Relaxed structures: F-43m CdS(100) on Cmcm BaZnOS(010)

4 cells of CdS(100) on 3 of BaZnOS(010), with [010] along [001]; the film is strained by +4.0% and +0.6% in the plane and −3.7% along its normal. The learned potential PET-MAD placed the film on the substrate, for up to three pairs of terminations. DFT then relaxed up to 6 Å on each side of the interface, with the rest of the substrate held and the rest of the film rigid, and the same atoms of each slab alone.

The interface (18 Ba, 32 Cd, 18 O, 50 S and 18 Zn atoms), relaxed in r2SCAN+rVV10:
136
Lattice="0 6.0943 0 -11.7958 0 0 0 0 56" pbc="T T F"
S -9.831 1.525 7.284
S -5.899 1.525 7.284
S -1.967 1.525 7.284
Zn -7.866 1.521 8.452
Zn -3.934 1.521 8.452
Zn -0.002 1.521 8.452
Ba -9.829 4.568 8.452
Ba -5.896 4.568 8.452
Ba -1.965 4.568 8.452
O -7.868 3.073 9.746
O -3.936 3.073 9.746
O -0.004 3.073 9.746
O -7.867 6.058 9.735
O -3.935 6.058 9.735
O -0.003 6.058 9.735
Zn -7.864 4.57 11.034
Zn -3.932 4.57 11.034
Zn 0 4.57 11.034
Ba -9.826 1.526 11.09
Ba -5.894 1.526 11.09
Ba -1.962 1.526 11.09
S -9.83 4.571 12.229
S -5.898 4.571 12.229
S -1.966 4.571 12.229
S -7.864 1.524 13.681
S -3.932 1.524 13.681
S 0 1.524 13.681
Ba -7.864 4.571 14.793
Ba -3.932 4.571 14.793
Ba 0 4.571 14.793
Zn -9.83 1.524 14.901
Zn -5.898 1.524 14.901
Zn -1.966 1.524 14.901
O -9.83 0 16.165
O -5.898 0 16.165
O -1.966 0 16.165
O -9.83 3.047 16.165
O -5.898 3.047 16.165
O -1.966 3.047 16.165
Zn -9.83 4.571 17.428
Zn -5.898 4.571 17.428
Zn -1.966 4.571 17.428
Ba -7.864 1.524 17.536
Ba -3.932 1.524 17.536
Ba 0 1.524 17.536
S -7.864 4.571 18.648
S -3.932 4.571 18.648
S 0 4.571 18.648
S -9.83 1.523 20.112
S -5.951 1.543 20.114
S -1.912 1.502 20.113
Zn -3.931 1.522 21.219
Ba -1.936 4.543 21.187
Ba -5.927 4.596 21.187
Ba -9.83 4.569 21.266
Zn -11.738 1.488 21.378
Zn -7.922 1.555 21.377
O -3.932 3.062 22.471
O -3.931 6.075 22.471
O -7.89 0.003 22.613
O -11.77 3.039 22.615
O -7.888 3.1 22.652
O -11.773 6.037 22.651
Ba -1.994 1.47 23.767
Ba -5.869 1.574 23.767
Zn -3.931 4.569 23.76
Zn -0.034 4.493 23.973
Zn -7.83 4.644 23.973
Ba -9.829 1.522 24.052
S -2.083 4.55 25.086
S -5.781 4.587 25.084
S -9.83 4.568 25.321
S -7.595 1.311 26.153
S -0.267 1.73 26.153
Cd -5.77 0.061 27.27
Cd -2.091 2.979 27.27
Cd -8.549 3.185 27.387
Cd -11.106 5.951 27.389
S -3.93 1.518 28.442
S -6.926 4.517 28.803
S -0.932 4.615 28.803
S -9.826 1.52 28.905
Cd -2.517 0.067 30.083
Cd -5.345 2.968 30.084
Cd -11.319 3.041 30.195
Cd -8.338 6.087 30.195
S -6.879 1.517 31.552
S -0.981 1.517 31.552
S -9.828 4.564 31.552
S -3.93 4.564 31.552
Cd -8.354 3.041 32.963
Cd -2.456 3.041 32.963
Cd -11.303 6.088 32.963
Cd -5.405 6.088 32.963
S -9.828 1.517 34.374
S -3.93 1.517 34.374
S -6.879 4.564 34.374
S -0.981 4.564 34.374
Cd -11.303 3.041 35.785
Cd -5.405 3.041 35.785
Cd -8.354 6.088 35.785
Cd -2.456 6.088 35.785
S -6.879 1.517 37.195
S -0.981 1.517 37.195
S -9.828 4.564 37.195
S -3.93 4.564 37.195
Cd -8.354 3.041 38.606
Cd -2.456 3.041 38.606
Cd -11.303 6.088 38.606
Cd -5.405 6.088 38.606
S -9.828 1.517 40.017
S -3.93 1.517 40.017
S -6.879 4.564 40.017
S -0.981 4.564 40.017
Cd -11.303 3.041 41.428
Cd -5.405 3.041 41.428
Cd -8.354 6.088 41.428
Cd -2.456 6.088 41.428
S -6.879 1.517 42.839
S -0.981 1.517 42.839
S -9.828 4.564 42.839
S -3.93 4.564 42.839
Cd -11.318 0.009 44.234
Cd -5.42 0.009 44.234
Cd -8.344 3.017 44.236
Cd -2.446 3.017 44.236
S -6.884 4.562 45.642
S -0.986 4.562 45.642
S -9.833 1.516 45.67
S -3.935 1.516 45.67
Cd -10.959 3.387 46.998
Cd -5.061 3.387 46.998
Cd -8.704 5.739 46.991
Cd -2.806 5.739 46.991
S -9.82 4.553 48.731
S -3.922 4.553 48.731

The strained slab of F-43m CdS(100) alone (32 Cd and 32 S atoms), relaxed in r2SCAN+rVV10:
64
Lattice="0 6.0943 0 -11.7958 0 0 0 0 38.4" pbc="T T F"
S -6.977 1.431 7.667
S -1.09 1.425 7.67
Cd -11.624 0.371 9.393
Cd -5.727 0.362 9.391
Cd -7.979 2.717 9.403
Cd -2.088 2.719 9.402
S -6.858 4.571 10.723
S -0.96 4.572 10.721
S -9.821 1.529 10.752
S -3.926 1.528 10.751
Cd -8.369 6.064 12.15
Cd -2.471 6.063 12.147
Cd -11.295 3.057 12.161
Cd -5.395 3.056 12.162
S -6.878 1.512 13.554
S -0.98 1.512 13.554
S -9.827 4.559 13.554
S -3.929 4.559 13.554
Cd -8.352 3.036 14.965
Cd -2.454 3.036 14.965
Cd -11.301 6.083 14.965
Cd -5.403 6.083 14.965
S -9.827 1.512 16.376
S -3.929 1.512 16.376
S -6.878 4.559 16.376
S -0.98 4.559 16.376
Cd -11.301 3.036 17.787
Cd -5.403 3.036 17.787
Cd -8.352 6.083 17.787
Cd -2.454 6.083 17.787
S -6.878 1.512 19.198
S -0.98 1.512 19.198
S -9.827 4.559 19.198
S -3.929 4.559 19.198
Cd -8.352 3.036 20.608
Cd -2.454 3.036 20.608
Cd -11.301 6.083 20.608
Cd -5.403 6.083 20.608
S -9.827 1.512 22.019
S -3.929 1.512 22.019
S -6.878 4.559 22.019
S -0.98 4.559 22.019
Cd -11.301 3.036 23.43
Cd -5.403 3.036 23.43
Cd -8.352 6.083 23.43
Cd -2.454 6.083 23.43
S -6.878 1.512 24.841
S -0.98 1.512 24.841
S -9.827 4.559 24.841
S -3.929 4.559 24.841
Cd -11.316 0.004 26.236
Cd -5.419 0.004 26.236
Cd -8.343 3.012 26.238
Cd -2.445 3.012 26.238
S -6.882 4.556 27.644
S -0.984 4.556 27.644
S -9.831 1.511 27.672
S -3.933 1.511 27.672
Cd -10.957 3.381 29.001
Cd -5.059 3.381 29.001
Cd -8.702 5.734 28.993
Cd -2.804 5.734 28.993
S -9.819 4.548 30.733
S -3.921 4.548 30.733

The interface (18 Ba, 32 Cd, 18 O, 50 S and 18 Zn atoms), relaxed in r2SCAN+rVV10:
136
Lattice="0 6.0943 0 -11.7958 0 0 0 0 53.76" pbc="T T F"
S -9.831 1.525 6.769
S -5.899 1.525 6.769
S -1.967 1.525 6.769
Zn -7.866 1.521 7.936
Zn -3.934 1.521 7.936
Zn -0.002 1.521 7.936
Ba -9.829 4.568 7.936
Ba -5.896 4.568 7.936
Ba -1.965 4.568 7.936
O -7.868 3.073 9.23
O -3.936 3.073 9.23
O -0.004 3.073 9.23
O -7.867 6.058 9.22
O -3.935 6.058 9.22
O -0.003 6.058 9.22
Zn -7.864 4.57 10.518
Zn -3.932 4.57 10.518
Zn 0 4.57 10.518
Ba -9.826 1.526 10.575
Ba -5.894 1.526 10.575
Ba -1.962 1.526 10.575
S -9.83 4.571 11.714
S -5.898 4.571 11.714
S -1.966 4.571 11.714
S -7.864 1.524 13.166
S -3.932 1.524 13.166
S 0 1.524 13.166
Ba -7.864 4.571 14.278
Ba -3.932 4.571 14.278
Ba 0 4.571 14.278
Zn -9.83 1.524 14.386
Zn -5.898 1.524 14.386
Zn -1.966 1.524 14.386
O -9.83 0 15.649
O -5.898 0 15.649
O -1.966 0 15.649
O -9.83 3.047 15.649
O -5.898 3.047 15.649
O -1.966 3.047 15.649
Zn -9.83 4.571 16.913
Zn -5.898 4.571 16.913
Zn -1.966 4.571 16.913
Ba -7.864 1.524 17.021
Ba -3.932 1.524 17.021
Ba 0 1.524 17.021
S -7.864 4.571 18.133
S -3.932 4.571 18.133
S 0 4.571 18.133
S -9.825 1.545 19.55
S -5.9 1.506 19.544
S -1.968 1.52 19.616
Ba -5.907 4.527 20.667
Ba -9.829 4.628 20.654
Ba -1.97 4.567 20.716
Zn -7.856 1.543 20.785
Zn -3.975 1.462 20.798
Zn -11.761 1.594 20.791
O -8.019 3.068 21.995
O -7.715 0.073 22.064
O -0.025 0.14 22.09
O -3.9 2.938 22.064
O -11.716 3.103 22.089
O -4.012 6.065 22.117
Zn -7.865 4.589 23.219
Zn -4.014 4.45 23.289
Zn -11.722 4.694 23.287
Ba -1.965 1.517 23.422
Ba -9.826 1.77 23.526
Ba -5.88 1.271 23.587
S -1.968 4.56 24.285
S -5.969 4.245 24.441
S -9.768 4.9 24.44
Cd -7.928 4.558 26.514
Cd -2.01 4.541 26.865
S -6.37 0.23 27.069
S -0.381 0.193 27.102
S -9.463 2.763 27.062
S -3.646 2.797 27.079
Cd -10.808 4.519 28.397
Cd -5.027 4.554 28.385
Cd -7.92 1.497 28.616
Cd -2.024 1.491 28.574
S -6.423 3.064 29.925
S -0.52 3.063 29.9
S -9.409 6.016 29.927
S -3.523 6.011 29.898
Cd -10.866 1.492 31.314
Cd -4.968 1.492 31.314
Cd -7.917 4.539 31.314
Cd -2.019 4.539 31.314
S -9.392 3.015 32.724
S -3.494 3.015 32.724
S -6.443 6.063 32.724
S -0.545 6.063 32.724
Cd -7.917 1.492 34.135
Cd -2.019 1.492 34.135
Cd -10.866 4.539 34.135
Cd -4.968 4.539 34.135
S -6.443 3.015 35.546
S -0.545 3.015 35.546
S -9.392 6.063 35.546
S -3.494 6.063 35.546
Cd -10.866 1.492 36.957
Cd -4.968 1.492 36.957
Cd -7.917 4.539 36.957
Cd -2.019 4.539 36.957
S -9.392 3.015 38.368
S -3.494 3.015 38.368
S -6.443 6.063 38.368
S -0.545 6.063 38.368
Cd -7.917 1.492 39.779
Cd -2.019 1.492 39.779
Cd -10.866 4.539 39.779
Cd -4.968 4.539 39.779
S -6.443 3.015 41.189
S -0.545 3.015 41.189
S -9.392 6.063 41.189
S -3.494 6.063 41.189
Cd -10.866 1.492 42.6
Cd -4.968 1.492 42.6
Cd -7.917 4.539 42.6
Cd -2.019 4.539 42.6
S -9.407 3.013 43.996
S -3.509 3.013 43.996
S -6.428 6.066 43.996
S -0.53 6.066 43.996
Cd -7.921 1.487 45.413
Cd -2.023 1.487 45.413
Cd -10.867 4.538 45.452
Cd -4.969 4.538 45.452
S -6.602 3.153 46.866
S -0.704 3.153 46.866
S -9.236 5.92 46.872
S -3.338 5.92 46.872
Cd -10.874 1.484 47.031
Cd -4.977 1.484 47.031

The strained slab of F-43m CdS(100) alone (32 Cd and 32 S atoms), relaxed in r2SCAN+rVV10:
64
Lattice="0 6.0943 0 -11.7958 0 0 0 0 33.6" pbc="T T F"
Cd -7.917 4.545 6.724
Cd -2.019 4.543 6.724
S -6.284 0.112 6.895
S -0.386 0.113 6.895
S -9.551 2.881 6.888
S -3.654 2.881 6.887
Cd -7.924 1.494 8.305
Cd -2.026 1.496 8.306
Cd -10.872 4.538 8.348
Cd -4.973 4.537 8.348
S -6.46 3.014 9.763
S -0.561 3.015 9.763
S -9.378 6.057 9.762
S -3.479 6.057 9.762
Cd -10.871 1.486 11.159
Cd -4.973 1.486 11.159
Cd -7.922 4.533 11.159
Cd -2.024 4.533 11.159
S -9.396 3.009 12.569
S -3.498 3.009 12.569
S -6.447 6.057 12.569
S -0.549 6.057 12.569
Cd -7.922 1.486 13.98
Cd -2.024 1.486 13.98
Cd -10.871 4.533 13.98
Cd -4.973 4.533 13.98
S -6.447 3.009 15.391
S -0.549 3.009 15.391
S -9.396 6.057 15.391
S -3.498 6.057 15.391
Cd -10.871 1.486 16.802
Cd -4.973 1.486 16.802
Cd -7.922 4.533 16.802
Cd -2.024 4.533 16.802
S -9.396 3.009 18.213
S -3.498 3.009 18.213
S -6.447 6.057 18.213
S -0.549 6.057 18.213
Cd -7.922 1.486 19.623
Cd -2.024 1.486 19.623
Cd -10.871 4.533 19.623
Cd -4.973 4.533 19.623
S -6.447 3.009 21.034
S -0.549 3.009 21.034
S -9.396 6.057 21.034
S -3.498 6.057 21.034
Cd -10.871 1.486 22.445
Cd -4.973 1.486 22.445
Cd -7.922 4.533 22.445
Cd -2.024 4.533 22.445
S -9.411 3.007 23.841
S -3.513 3.007 23.841
S -6.432 6.06 23.841
S -0.534 6.06 23.841
Cd -7.925 1.481 25.258
Cd -2.027 1.481 25.258
Cd -10.871 4.532 25.297
Cd -4.974 4.532 25.297
S -6.606 3.147 26.711
S -0.708 3.147 26.711
S -9.24 5.914 26.717
S -3.342 5.914 26.717
Cd -10.879 1.478 26.876
Cd -4.981 1.478 26.876
